Relaxed point defects in Ru4TeSe7 (R3)

Each is one defect in a periodic cell, named by the atoms that it adds and removes. Nearby atoms may have rearranged, and its site needn't be the most stable one. Unless it was free, the lattice is the bulk crystal's, which may come from another functional.

One Ru vacancy (Ru15Se28Te4, charge +2), loosely relaxed in r2SCAN+rVV10:
47
Lattice="0 0 -10.311 -8.5537 4.9385 -3.437 8.5537 4.9385 -3.437" pbc="T T T"
Se -1.02 6.836 -15.051
Se 4.249 7.408 -14.201
Ru -4.263 4.975 -13.768
Se -2.146 5.022 -12.455
Se 6.402 5.01 -12.485
Se 1.127 6.775 -12.455
Se -1.024 1.883 -11.617
Se -5.401 5.586 -11.642
Se 3.157 5.565 -11.634
Se -2.136 7.372 -11.62
Se 4.284 2.476 -10.735
Ru -6.394 3.706 -10.335
Ru -2.186 3.673 -10.323
Ru 2.167 3.66 -10.309
Ru 6.399 3.733 -10.333
Ru 0.005 7.448 -10.34
Te -0.002 4.925 -9.838
Se 1.168 1.773 -9.101
Se -3.256 5.493 -9.023
Se 5.297 5.514 -9.03
Se 2.124 7.464 -9.032
Se -2.215 2.413 -8.228
Se -5.302 4.35 -8.182
Se 3.238 4.344 -8.175
Se -1.112 8.039 -8.197
Se -0.033 4.907 -7.276
Ru -4.266 2.463 -6.894
Ru 4.255 2.464 -6.869
Ru -2.092 6.133 -6.885
Ru 2.08 6.127 -6.892
Ru 0.007 9.869 -6.888
Te 0.035 0.076 -6.466
Te -4.257 7.403 -6.418
Te 4.268 7.399 -6.445
Se -3.109 4.275 -5.585
Se 5.41 4.307 -5.577
Se 1.017 7.965 -5.595
Se 2.215 2.498 -5.527
Se -6.411 4.864 -4.75
Se -1.133 3.131 -4.662
Se 2.125 4.887 -4.741
Se -0.006 0.004 -3.874
Ru -2.09 1.227 -3.462
Ru 2.103 1.222 -3.456
Ru 4.27 4.971 -3.463
Ru -0.006 4.936 -3.445
Se 1.018 3.038 -2.146

One Ru vacancy (Ru15Se28Te4, charge +4), loosely relaxed in r2SCAN+rVV10:
47
Lattice="0 0 -10.311 -8.5537 4.9385 -3.437 8.5537 4.9385 -3.437" pbc="T T T"
Se 4.253 7.406 -14.193
Ru -4.271 4.983 -13.756
Ru 2.154 8.611 -13.82
Te 0.002 9.871 -13.33
Se -2.134 5.036 -12.471
Se 1.112 6.777 -12.452
Se 6.244 4.992 -12.432
Se -1.111 2.002 -11.644
Se -5.368 5.579 -11.633
Se 3.13 5.61 -11.626
Se -2.153 7.373 -11.623
Se 4.273 2.48 -10.753
Ru 6.379 3.704 -10.369
Ru -2.184 3.688 -10.346
Ru 2.181 3.691 -10.324
Ru -4.275 7.403 -10.317
Ru 4.277 7.406 -10.314
Ru 0.003 7.467 -10.264
Te 0.004 4.941 -9.863
Se 1.202 1.947 -9.001
Se -3.289 5.491 -9.024
Se 5.308 5.514 -9.026
Se 2.133 7.482 -9.001
Se -2.142 2.404 -8.205
Se -5.313 4.337 -8.183
Se 3.286 4.359 -8.184
Se -1.176 7.918 -8.205
Se -0.004 4.93 -7.318
Se 8.551 4.936 -7.308
Ru 0.013 2.493 -6.949
Ru -6.463 6.13 -6.85
Ru -2.103 6.136 -6.893
Ru 2.113 6.14 -6.876
Te -4.277 7.389 -6.429
Se 2.145 2.518 -5.586
Se -3.105 4.265 -5.581
Se 5.388 4.291 -5.57
Se 1.098 7.852 -5.568
Se -1.089 3.091 -4.755
Se -6.25 4.899 -4.782
Se -1.023 6.805 -4.757
Se 2.12 4.85 -4.734
Ru 4.275 4.966 -3.467
Ru -2.072 1.203 -3.392
Ru -0.001 4.933 -3.438
Te -4.255 2.458 -2.987
Se 1.021 3.042 -2.136

One Ru vacancy (Ru15Se28Te4, charge -2), loosely relaxed in r2SCAN+rVV10:
47
Lattice="0 0 -10.311 -8.5537 4.9385 -3.437 8.5537 4.9385 -3.437" pbc="T T T"
Se 4.265 7.412 -14.186
Ru 2.17 8.599 -13.758
Ru 4.264 4.977 -13.743
Te 0.007 9.866 -13.329
Se -2.14 5.004 -12.469
Se 6.39 4.994 -12.484
Se 1.129 6.774 -12.45
Se -5.399 5.588 -11.652
Se -1.047 1.896 -11.599
Se 3.167 5.577 -11.624
Se -2.147 7.363 -11.621
Se 4.27 2.467 -10.75
Ru -2.177 3.7 -10.347
Ru 2.19 3.694 -10.3
Ru 6.364 3.7 -10.331
Ru -4.274 7.405 -10.315
Ru -0.023 7.437 -10.329
Ru 4.278 7.404 -10.313
Te 0.009 4.932 -9.877
Se 1.137 1.864 -9.024
Se -3.25 5.498 -9.03
Se 5.31 5.503 -9.026
Se 2.135 7.505 -9.005
Se -2.15 2.382 -8.207
Se -5.306 4.347 -8.177
Se 3.253 4.353 -8.178
Se -1.108 8.013 -8.177
Se -0.014 4.933 -7.314
Se 8.54 4.939 -7.304
Ru 0.032 2.505 -6.885
Ru -6.437 6.136 -6.891
Ru -2.119 6.135 -6.911
Ru 2.106 6.134 -6.874
Te -4.274 7.401 -6.44
Te 4.282 7.394 -6.44
Se 2.136 2.524 -5.59
Se -3.14 4.296 -5.582
Se 5.428 4.285 -5.556
Se 1.049 7.951 -5.603
Se -1.104 3.099 -4.756
Se -1.001 6.831 -4.759
Se -6.405 4.891 -4.725
Se 2.126 4.882 -4.74
Ru -2.1 1.229 -3.451
Ru -4.258 4.965 -3.472
Ru 0 4.934 -3.439
Se 1.001 3.017 -2.136

One Ru vacancy (Ru15Se28Te4, charge +3, atomic moments summing to 0.9 μB), loosely relaxed in r2SCAN+rVV10:
47
Lattice="0 0 -10.311 -8.5537 4.9385 -3.437 8.5537 4.9385 -3.437" pbc="T T T"
Se 4.254 7.404 -14.189
Ru -4.264 4.972 -13.767
Ru 4.271 4.968 -13.763
Ru 2.159 8.612 -13.804
Te 0.001 9.866 -13.332
Se -2.136 5.031 -12.473
Se 1.123 6.773 -12.452
Se 6.295 4.991 -12.446
Se -1.099 1.986 -11.64
Se -5.373 5.576 -11.638
Se 3.145 5.598 -11.625
Se -2.154 7.369 -11.623
Se 4.271 2.472 -10.749
Ru 6.373 3.7 -10.361
Ru -2.184 3.686 -10.344
Ru 2.18 3.686 -10.322
Ru -4.277 7.403 -10.314
Ru -0.001 7.461 -10.285
Te 0.003 4.938 -9.865
Se 1.193 1.931 -9.001
Se -3.28 5.493 -9.02
Se 5.307 5.512 -9.026
Se 2.126 7.495 -9.002
Se -2.142 2.389 -8.206
Se -5.311 4.34 -8.181
Se 3.279 4.359 -8.181
Se -1.159 7.936 -8.211
Se -0.009 4.933 -7.316
Se 8.548 4.937 -7.309
Ru -4.276 2.468 -6.874
Ru 0.013 2.494 -6.939
Ru -6.462 6.135 -6.859
Ru -2.105 6.148 -6.889
Ru 2.107 6.144 -6.88
Te -4.281 7.394 -6.426
Te 4.294 7.393 -6.425
Se 2.14 2.521 -5.588
Se -3.113 4.277 -5.583
Se 5.4 4.292 -5.565
Se 1.086 7.878 -5.574
Se -1.09 3.094 -4.757
Se -6.29 4.899 -4.774
Se 2.124 4.857 -4.736
Se -1.019 6.81 -4.746
Ru -2.077 1.207 -3.402
Ru 0.001 4.933 -3.438
Se 1.022 3.041 -2.143

One Ru vacancy (Ru15Se28Te4, charge +1, atomic moments summing to 0.9 μB), loosely relaxed in r2SCAN+rVV10:
47
Lattice="0 0 -10.311 -8.5537 4.9385 -3.437 8.5537 4.9385 -3.437" pbc="T T T"
Se -1.023 6.836 -15.051
Se 4.251 7.4 -14.199
Ru -4.266 4.972 -13.767
Se -2.145 5.018 -12.46
Se 6.395 5.036 -12.486
Se 1.12 6.775 -12.452
Se -5.395 5.58 -11.634
Se 3.156 5.568 -11.633
Se -2.137 7.374 -11.633
Se 4.286 2.477 -10.737
Ru -6.389 3.701 -10.329
Ru -2.191 3.674 -10.34
Ru 2.168 3.662 -10.303
Ru 6.401 3.739 -10.339
Ru -4.276 7.406 -10.304
Ru -0.002 7.44 -10.335
Ru 4.27 7.4 -10.333
Te -0.01 4.915 -9.829
Se 1.164 1.774 -9.083
Se -3.249 5.493 -9.028
Se 5.299 5.519 -9.038
Se 2.124 7.462 -9.03
Se -2.194 2.424 -8.215
Se 3.243 4.345 -8.166
Se -5.304 4.352 -8.176
Se -1.108 8.045 -8.191
Se -0.036 4.895 -7.268
Ru -2.093 6.135 -6.886
Ru 2.073 6.128 -6.893
Te 0.04 0.094 -6.482
Te -4.262 7.398 -6.422
Te 4.264 7.395 -6.445
Se -3.109 4.278 -5.588
Se 5.411 4.307 -5.577
Se 1.02 7.966 -5.591
Se 2.21 2.502 -5.538
Se -1.121 3.125 -4.683
Se -6.416 4.866 -4.749
Se 2.126 4.869 -4.746
Se -0.005 0.004 -3.891
Ru -2.092 1.227 -3.463
Ru 4.264 4.964 -3.46
Ru 2.101 1.218 -3.44
Ru -8.542 4.937 -3.446
Ru -0.008 4.933 -3.44
Se 1.023 3.039 -2.14
Se -1.024 1.881 -1.311

One Ru vacancy (Ru15Se28Te4, charge +5, atomic moments summing to 0.9 μB), loosely relaxed in r2SCAN+rVV10:
47
Lattice="0 0 -10.311 -8.5537 4.9385 -3.437 8.5537 4.9385 -3.437" pbc="T T T"
Se 4.257 7.404 -14.192
Ru -4.271 4.984 -13.756
Ru 2.153 8.61 -13.812
Te -0.001 9.872 -13.327
Se -2.131 5.041 -12.47
Se 6.212 4.982 -12.403
Se 1.115 6.773 -12.448
Se -1.124 2.028 -11.681
Se -5.37 5.583 -11.636
Se 3.129 5.61 -11.619
Se -2.159 7.371 -11.621
Se 4.27 2.48 -10.752
Se -0.003 9.873 -10.751
Ru 6.374 3.703 -10.371
Ru -2.175 3.674 -10.338
Ru 2.178 3.686 -10.325
Ru -4.276 7.404 -10.314
Ru -0.001 7.469 -10.271
Te 0.007 4.943 -9.861
Se 1.205 1.95 -8.989
Se -3.285 5.491 -9.026
Se 5.303 5.518 -9.02
Se 2.129 7.484 -9.013
Se -2.14 2.399 -8.196
Se -5.305 4.337 -8.186
Se 3.285 4.36 -8.179
Se -1.175 7.915 -8.217
Se -0.011 4.927 -7.318
Ru -4.276 2.468 -6.875
Ru 0.011 2.492 -6.944
Ru -2.101 6.143 -6.89
Ru 2.099 6.153 -6.889
Ru -6.465 6.132 -6.85
Te -4.276 7.388 -6.432
Te 4.292 7.398 -6.425
Se 2.147 2.516 -5.591
Se -3.098 4.265 -5.585
Se 5.397 4.288 -5.567
Se 1.115 7.824 -5.526
Se -1.086 3.095 -4.758
Se -6.216 4.905 -4.814
Se -1.025 6.808 -4.752
Se 2.116 4.844 -4.739
Ru 4.276 4.965 -3.468
Ru -2.069 1.206 -3.396
Ru 0 4.935 -3.437
Se 1.024 3.041 -2.141

One Ru vacancy (Ru15Se28Te4, charge -1, atomic moments summing to 0.9 μB), loosely relaxed in r2SCAN+rVV10:
47
Lattice="0 0 -10.311 -8.5537 4.9385 -3.437 8.5537 4.9385 -3.437" pbc="T T T"
Se 4.264 7.408 -14.186
Ru 4.268 4.973 -13.756
Ru 2.169 8.593 -13.764
Te 0.013 9.867 -13.328
Se -2.137 5.005 -12.468
Se 6.359 4.997 -12.473
Se 1.13 6.769 -12.453
Se -1.059 1.906 -11.602
Se -5.395 5.586 -11.64
Se 3.165 5.579 -11.628
Se -2.15 7.363 -11.624
Se 4.267 2.474 -10.75
Ru -2.183 3.698 -10.337
Ru 2.184 3.698 -10.305
Ru 6.372 3.703 -10.345
Ru -4.274 7.402 -10.314
Ru -0.016 7.444 -10.329
Ru 4.278 7.405 -10.312
Te 0.004 4.936 -9.873
Se 1.155 1.866 -9.021
Se -3.26 5.5 -9.02
Se 5.315 5.505 -9.024
Se 2.122 7.493 -9.002
Se -2.137 2.387 -8.207
Se -5.315 4.344 -8.179
Se 3.261 4.347 -8.184
Se -1.122 8.01 -8.188
Se -0.012 4.937 -7.314
Se 8.533 4.942 -7.306
Ru 0.032 2.506 -6.891
Ru -6.448 6.133 -6.872
Ru -2.117 6.138 -6.906
Ru 2.114 6.131 -6.881
Te -4.275 7.4 -6.437
Te 4.283 7.4 -6.438
Se 2.141 2.52 -5.586
Se -3.135 4.297 -5.581
Se 5.424 4.285 -5.568
Se 1.06 7.939 -5.601
Se -1.104 3.1 -4.758
Se -1 6.826 -4.758
Se -6.369 4.886 -4.74
Se 2.123 4.876 -4.738
Ru -4.259 4.974 -3.462
Ru -2.1 1.233 -3.445
Ru -0.002 4.933 -3.441
Se 0.997 3.023 -2.136

One Te vacancy (Ru16Se28Te3, charge +2), relaxed in r2SCAN+rVV10:
47
Lattice="0 0 -10.311 -8.5537 4.9385 -3.437 8.5537 4.9385 -3.437" pbc="T T T"
Se 1.007 8.006 -15.854
Se -1.034 6.809 -15.04
Ru -4.268 4.992 -13.773
Ru 4.269 4.991 -13.765
Ru 0.004 4.938 -13.743
Ru -2.205 8.579 -13.744
Se -2.14 4.992 -12.459
Se 1.133 6.782 -12.48
Se 6.447 5.015 -12.422
Se -1.018 1.879 -11.617
Se -5.363 5.573 -11.619
Se 3.169 5.587 -11.622
Se -2.183 7.348 -11.621
Se -4.3 2.483 -10.752
Se 4.295 2.49 -10.738
Ru -0.01 7.521 -10.394
Ru 0.005 0.002 -10.292
Ru -6.316 3.673 -10.305
Ru -2.181 3.687 -10.336
Ru 2.196 3.687 -10.317
Ru -4.27 7.404 -10.303
Te 0.008 4.934 -9.881
Se 5.304 5.502 -9.057
Se 1.12 1.799 -8.966
Se -3.244 5.51 -9.021
Se 2.129 7.483 -9.037
Se -2.156 2.433 -8.172
Se -5.274 4.32 -8.187
Se 3.248 4.35 -8.17
Se -1.107 8.048 -8.185
Se -0.01 4.911 -7.298
Ru -6.513 6.107 -6.964
Ru -4.278 2.474 -6.869
Ru -0.023 2.555 -6.871
Ru -2.096 6.136 -6.893
Ru 2.101 6.138 -6.894
Te 4.282 7.402 -6.456
Te -4.27 7.408 -6.443
Se 2.133 2.531 -5.617
Se -3.154 4.31 -5.571
Se 5.419 4.306 -5.584
Se -1.097 3.144 -4.758
Se -6.43 4.886 -4.736
Se 2.127 4.884 -4.737
Se -0.003 0.002 -3.911
Ru -2.036 1.188 -3.535
Se 1.025 3.027 -2.159

One Te vacancy (Ru16Se28Te3, charge +1, atomic moments summing to 0.9 μB), loosely relaxed in r2SCAN+rVV10:
47
Lattice="0 0 -10.311 -8.5537 4.9385 -3.437 8.5537 4.9385 -3.437" pbc="T T T"
Se 1.01 8.016 -15.848
Se -1.028 6.81 -15.036
Ru -4.271 4.989 -13.768
Ru 4.278 4.995 -13.758
Ru -2.184 8.582 -13.726
Se -2.139 4.99 -12.46
Se 1.133 6.782 -12.471
Se 6.454 5.009 -12.418
Se -5.365 5.575 -11.614
Se 3.171 5.58 -11.62
Se -2.173 7.342 -11.609
Se -4.317 2.492 -10.744
Se 4.31 2.493 -10.731
Ru 0 7.479 -10.382
Ru 0.005 0.003 -10.303
Ru -6.334 3.694 -10.287
Ru -2.187 3.687 -10.333
Ru 2.195 3.677 -10.309
Ru -4.272 7.409 -10.306
Te 0.008 4.929 -9.876
Se 1.114 1.798 -8.963
Se -3.239 5.515 -9.019
Se 5.309 5.503 -9.047
Se 2.125 7.483 -9.04
Se -2.156 2.431 -8.171
Se -5.273 4.335 -8.174
Se 3.245 4.356 -8.167
Se -1.091 8.051 -8.202
Se 8.546 4.939 -7.53
Se -0.015 4.891 -7.292
Ru -6.482 6.132 -6.954
Ru -4.276 2.471 -6.874
Ru -0.03 2.531 -6.851
Ru -2.092 6.141 -6.887
Ru 2.086 6.145 -6.89
Te 4.274 7.4 -6.454
Te -4.269 7.41 -6.438
Se 2.132 2.529 -5.607
Se -3.154 4.311 -5.57
Se 5.421 4.313 -5.584
Se -6.438 4.894 -4.755
Se -1.107 3.136 -4.745
Se 2.134 4.887 -4.736
Ru -2.077 1.202 -3.516
Ru 0.009 4.936 -3.435
Se 1.03 3.022 -2.159
Se -1.022 1.868 -1.322

One Te vacancy (Ru16Se28Te3, charge -1, atomic moments summing to 0.8 μB), loosely relaxed in r2SCAN+rVV10:
47
Lattice="0 0 -10.311 -8.5537 4.9385 -3.437 8.5537 4.9385 -3.437" pbc="T T T"
Se 1.022 8.014 -15.852
Se -1.022 6.818 -15.028
Ru -4.279 4.987 -13.759
Ru 4.284 4.99 -13.758
Ru -0.003 4.934 -13.742
Ru -2.154 8.597 -13.713
Se -2.149 4.988 -12.454
Se 1.1 6.811 -12.468
Se 6.446 4.994 -12.425
Se -5.383 5.572 -11.608
Se 3.173 5.58 -11.623
Se -2.151 7.352 -11.597
Se -4.33 2.5 -10.738
Se 4.322 2.502 -10.728
Ru 0.008 7.454 -10.353
Ru 0.002 0.002 -10.3
Ru -6.361 3.71 -10.279
Ru -2.182 3.676 -10.322
Ru 2.19 3.679 -10.309
Ru -4.27 7.404 -10.312
Te 0.009 4.935 -9.876
Se 1.107 1.817 -8.974
Se -3.233 5.51 -9.015
Se 5.346 5.511 -9.043
Se 2.119 7.479 -9.032
Se -2.149 2.417 -8.156
Se -5.292 4.344 -8.162
Se 3.254 4.356 -8.169
Se -1.079 8.055 -8.21
Se 8.536 4.944 -7.755
Se -0.014 4.879 -7.292
Ru -4.276 2.474 -6.868
Ru -2.088 6.15 -6.877
Ru 2.087 6.147 -6.882
Ru 6.448 6.152 -6.92
Ru -0.02 2.502 -6.838
Te 4.274 7.4 -6.454
Te -4.27 7.408 -6.437
Se 2.126 2.491 -5.606
Se -3.154 4.316 -5.565
Se 5.416 4.319 -5.587
Se -6.451 4.905 -4.765
Se -1.103 3.112 -4.735
Se 2.131 4.89 -4.732
Ru 2.101 1.213 -3.49
Se 1.036 3.021 -2.16
Se -1.024 1.854 -1.326

One Se vacancy (Ru16Se27Te4, charge +2), loosely relaxed in r2SCAN+rVV10:
47
Lattice="0 0 -10.311 -8.5537 4.9385 -3.437 8.5537 4.9385 -3.437" pbc="T T T"
Se -1.024 6.826 -15.045
Se -4.28 7.402 -14.186
Ru 4.279 4.972 -13.758
Ru 2.145 8.636 -13.687
Se -2.146 5.004 -12.471
Se 6.418 5.011 -12.461
Se 1.136 6.732 -12.451
Se -5.386 5.577 -11.623
Se 3.184 5.574 -11.632
Se -2.149 7.343 -11.589
Se -4.282 2.476 -10.736
Ru 0.031 7.402 -10.359
Ru -2.165 3.697 -10.33
Ru 2.175 3.689 -10.324
Ru 6.408 3.711 -10.259
Te 0.012 4.939 -9.886
Te -8.548 4.936 -9.789
Se 1.138 1.831 -9.011
Se -3.238 5.505 -9.036
Se 5.259 5.531 -9.02
Se 2.144 7.459 -9.04
Se -2.143 2.413 -8.174
Se 3.243 4.342 -8.18
Se -1.085 8.087 -8.238
Se -5.281 4.36 -8.147
Se -0.006 4.942 -7.307
Ru -4.272 2.469 -6.878
Ru 4.275 2.47 -6.878
Ru -2.118 6.158 -6.899
Ru 2.104 6.151 -6.887
Ru 6.397 6.151 -6.922
Ru 0.009 2.476 -6.826
Te -4.281 7.402 -6.449
Te 4.282 7.399 -6.435
Se 2.169 2.556 -5.589
Se -3.144 4.306 -5.586
Se 5.391 4.309 -5.59
Se 1.018 7.977 -5.578
Se -6.465 4.879 -4.784
Se -1.12 3.116 -4.723
Se 2.125 4.901 -4.747
Ru 2.124 1.255 -3.49
Ru -4.264 4.963 -3.454
Ru -8.552 4.937 -3.446
Ru -0.001 4.939 -3.439
Se 1.033 3.043 -2.168
Se -1.009 1.847 -1.348

One Se vacancy (Ru16Se27Te4, charge +1, atomic moments summing to 0.9 μB), loosely relaxed in r2SCAN+rVV10:
47
Lattice="0 0 -10.311 -8.5537 4.9385 -3.437 8.5537 4.9385 -3.437" pbc="T T T"
Se 1.021 8 -15.867
Se -1.024 6.84 -15.041
Ru 4.284 4.972 -13.763
Ru 2.178 8.616 -13.706
Se -2.151 4.998 -12.475
Se 1.145 6.738 -12.466
Se 6.436 5 -12.441
Se -5.396 5.565 -11.615
Se 3.185 5.569 -11.634
Se -2.157 7.343 -11.608
Se 4.271 2.466 -10.759
Se -4.275 2.472 -10.743
Ru 0.025 7.425 -10.389
Ru -2.163 3.69 -10.335
Ru 2.17 3.686 -10.329
Ru 6.382 3.699 -10.265
Ru -4.277 7.406 -10.315
Te 0.009 4.954 -9.896
Te -8.537 4.931 -9.498
Se 1.121 1.82 -8.993
Se -3.233 5.505 -9.037
Se 5.257 5.52 -9.035
Se 2.138 7.468 -9.048
Se -2.134 2.409 -8.168
Se -5.281 4.349 -8.169
Se 3.234 4.341 -8.182
Se -1.086 8.084 -8.241
Se -0.006 4.944 -7.32
Ru -4.274 2.473 -6.877
Ru 6.414 6.147 -6.944
Ru -2.111 6.163 -6.904
Ru 2.103 6.155 -6.893
Ru 0.001 9.875 -6.883
Ru 0.004 2.503 -6.839
Te -4.289 7.397 -6.455
Te 4.289 7.396 -6.446
Se 2.159 2.558 -5.604
Se -3.149 4.313 -5.587
Se 5.4 4.312 -5.599
Se -6.467 4.882 -4.788
Se -1.115 3.124 -4.743
Se 2.127 4.906 -4.748
Ru 2.114 1.243 -3.517
Ru -4.273 4.967 -3.461
Ru -0.002 4.94 -3.44
Se 1.031 3.036 -2.177
Se -1.007 1.843 -1.356

One interstitial Ru atom (Ru17Se28Te4, charge +2), loosely relaxed in r2SCAN+rVV10:
49
Lattice="0 0 -10.311 -8.5537 4.9385 -3.437 8.5537 4.9385 -3.437" pbc="T T T"
Se 4.272 7.406 -14.19
Ru 4.306 4.975 -13.748
Ru -0.961 6.713 -12.864
Se -2.122 4.704 -12.558
Se 6.425 5.061 -12.493
Se 1.317 6.779 -12.429
Se 3.286 5.515 -11.573
Se -5.373 5.573 -11.647
Se -2.303 7.79 -11.396
Se 4.248 2.465 -10.742
Ru -0.016 7.477 -10.367
Ru -6.364 3.688 -10.338
Ru -2.173 3.664 -10.338
Ru 2.176 3.675 -10.32
Ru 6.343 3.795 -10.325
Te -0.004 4.938 -9.896
Se -3.255 5.497 -9.063
Se 1.139 1.831 -9.033
Se 5.278 5.588 -8.997
Se 2.132 7.453 -9.026
Se -2.134 2.457 -8.173
Se -5.279 4.35 -8.189
Se 3.207 4.356 -8.168
Se -1.113 8.058 -8.2
Se -0.021 4.943 -7.333
Ru -4.249 2.474 -6.865
Ru 0.009 2.514 -6.915
Ru 4.227 2.471 -6.861
Ru -6.431 6.126 -6.888
Ru 2.074 6.143 -6.881
Ru 6.45 6.146 -6.885
Ru -2.11 6.156 -6.93
Te 0.036 0.042 -6.451
Te -4.27 7.401 -6.441
Te 4.262 7.374 -6.442
Se 2.132 2.502 -5.592
Se -3.14 4.317 -5.586
Se 1.065 7.999 -5.598
Se 5.377 4.345 -5.529
Se -1.143 7.025 -4.918
Se -1.081 3.016 -4.798
Se -6.415 4.876 -4.746
Se 2.169 4.862 -4.725
Se 0.024 0.032 -3.883
Ru 0.119 4.642 -3.474
Ru -8.531 4.938 -3.451
Ru -4.261 4.947 -3.476
Se 1.079 2.943 -2.141
Se -1.016 1.842 -1.297

One interstitial Ru atom (Ru17Se28Te4, charge +4), relaxed in r2SCAN+rVV10:
49
Lattice="0 0 -10.311 -8.5537 4.9385 -3.437 8.5537 4.9385 -3.437" pbc="T T T"
Se -4.277 7.368 -14.191
Se 4.257 7.416 -14.166
Ru 4.293 4.974 -13.766
Ru -2.188 8.601 -13.768
Ru 2.132 8.628 -13.726
Se 0.79 6.814 -12.622
Se -2.174 4.972 -12.463
Se 6.445 4.979 -12.484
Se -1.024 1.884 -11.605
Se -5.374 5.572 -11.642
Se -2.21 7.339 -11.645
Se 3.462 5.392 -11.53
Ru 2.447 7.498 -11.16
Ru -0.04 7.459 -10.363
Ru 0.01 0.008 -10.31
Ru -2.181 3.685 -10.317
Ru 2.211 3.663 -10.302
Te 0.018 4.907 -9.875
Se -3.147 5.551 -9.055
Se 1.147 1.831 -9.009
Se 5.388 5.401 -8.936
Se 1.897 7.482 -8.839
Se -5.338 4.659 -8.34
Se -2.024 2.392 -8.23
Se 3.227 4.342 -8.163
Se -1.154 8.078 -8.171
Se -0.013 4.944 -7.312
Ru 0.027 2.522 -6.89
Ru 4.29 2.483 -6.871
Ru 2.087 6.143 -6.85
Ru 6.441 6.149 -6.862
Ru -2.097 6.163 -6.904
Ru -3.889 2.354 -6.779
Te -0.029 0.028 -6.441
Te 4.267 7.394 -6.408
Se 2.122 2.587 -5.585
Se 5.404 4.309 -5.587
Se -3.098 4.351 -5.559
Se 0.998 7.966 -5.583
Se -1.09 3.094 -4.752
Se -1.07 6.818 -4.784
Se -6.437 4.934 -4.732
Se 2.138 4.895 -4.712
Se -0.043 0.039 -3.873
Ru 2.079 1.252 -3.454
Ru -4.292 4.951 -3.462
Ru -0.034 4.916 -3.449
Te 4.281 2.472 -3.002
Se 1.01 3.046 -2.132

One interstitial Ru atom (Ru17Se28Te4, charge -2), relaxed in r2SCAN+rVV10:
49
Lattice="0 0 -10.311 -8.5537 4.9385 -3.437 8.5537 4.9385 -3.437" pbc="T T T"
Se -4.267 7.381 -14.158
Se 4.266 7.405 -14.165
Se 0.661 6.881 -12.665
Se -2.165 4.93 -12.492
Se 6.45 4.958 -12.478
Se -1.041 1.871 -11.592
Se -5.344 5.564 -11.614
Se -2.228 7.411 -11.633
Se 3.489 5.374 -11.541
Ru 2.285 7.287 -11.143
Ru 0 0.016 -10.3
Ru -6.352 3.72 -10.338
Ru -2.167 3.672 -10.333
Ru 2.204 3.65 -10.293
Ru 6.376 3.689 -10.323
Ru -0.168 7.479 -10.281
Te 0.003 4.929 -9.921
Se -3.156 5.604 -9.078
Se 1.112 1.85 -9.02
Se 5.395 5.526 -9.008
Se 1.882 7.427 -8.885
Se -2.02 2.473 -8.218
Se 3.209 4.342 -8.162
Se -5.246 4.402 -8.143
Se -1.144 8.083 -8.134
Se -0.009 4.94 -7.299
Ru -3.935 2.515 -6.87
Ru 0.04 2.513 -6.886
Ru 4.282 2.509 -6.895
Ru 2.084 6.136 -6.852
Ru -2.084 6.181 -6.891
Te 0.019 0.02 -6.465
Te -4.255 7.401 -6.447
Te 4.273 7.393 -6.448
Se 2.147 2.517 -5.573
Se -3.099 4.353 -5.58
Se 5.367 4.35 -5.6
Se 1.056 8.002 -5.577
Se -1.106 6.785 -4.756
Se -1.051 3.069 -4.749
Se 2.128 4.909 -4.695
Se -6.42 4.984 -4.702
Se -0.019 0.022 -3.854
Ru -0.03 4.874 -3.462
Ru -4.273 4.958 -3.458
Ru 4.311 4.955 -3.466
Ru -2.093 1.221 -3.443
Ru 2.118 1.24 -3.439
Se 1.055 3.057 -2.149

One interstitial Ru atom (Ru17Se28Te4, charge +3, atomic moments summing to 0.9 μB), loosely relaxed in r2SCAN+rVV10:
49
Lattice="0 0 -10.311 -8.5537 4.9385 -3.437 8.5537 4.9385 -3.437" pbc="T T T"
Se 4.275 7.405 -14.19
Ru 4.304 4.973 -13.75
Ru -0.911 6.676 -12.865
Se -2.154 4.702 -12.539
Se 6.427 5.058 -12.485
Se 1.361 6.841 -12.377
Se 3.277 5.514 -11.581
Se -5.379 5.586 -11.644
Se -2.298 7.752 -11.406
Se 4.248 2.463 -10.745
Ru -0.015 7.486 -10.368
Ru -6.355 3.696 -10.341
Ru -2.174 3.665 -10.341
Ru 2.174 3.681 -10.331
Ru 6.352 3.773 -10.316
Te -0.003 4.942 -9.888
Se -3.254 5.503 -9.058
Se 1.14 1.836 -9.036
Se 5.276 5.579 -8.999
Se 2.138 7.46 -9.023
Se -2.135 2.452 -8.174
Se -5.27 4.365 -8.188
Se 3.208 4.357 -8.177
Se -1.115 8.058 -8.193
Se -0.023 4.944 -7.333
Ru -4.254 2.47 -6.874
Ru 0.009 2.516 -6.916
Ru 4.23 2.48 -6.859
Ru -6.439 6.137 -6.893
Ru 2.071 6.145 -6.881
Ru 6.444 6.15 -6.881
Ru -2.112 6.152 -6.926
Te 0.039 0.041 -6.452
Te -4.274 7.399 -6.439
Te 4.254 7.366 -6.435
Se 2.123 2.51 -5.596
Se -3.146 4.317 -5.583
Se 1.066 7.999 -5.601
Se 5.391 4.336 -5.53
Se -1.132 7.014 -4.923
Se -1.102 3.012 -4.814
Se 2.188 4.846 -4.751
Se -6.42 4.88 -4.752
Se 0.014 0.04 -3.885
Ru 0.092 4.644 -3.494
Ru -4.266 4.943 -3.462
Ru -8.527 4.94 -3.446
Se 1.063 2.944 -2.139
Se -1.02 1.839 -1.293
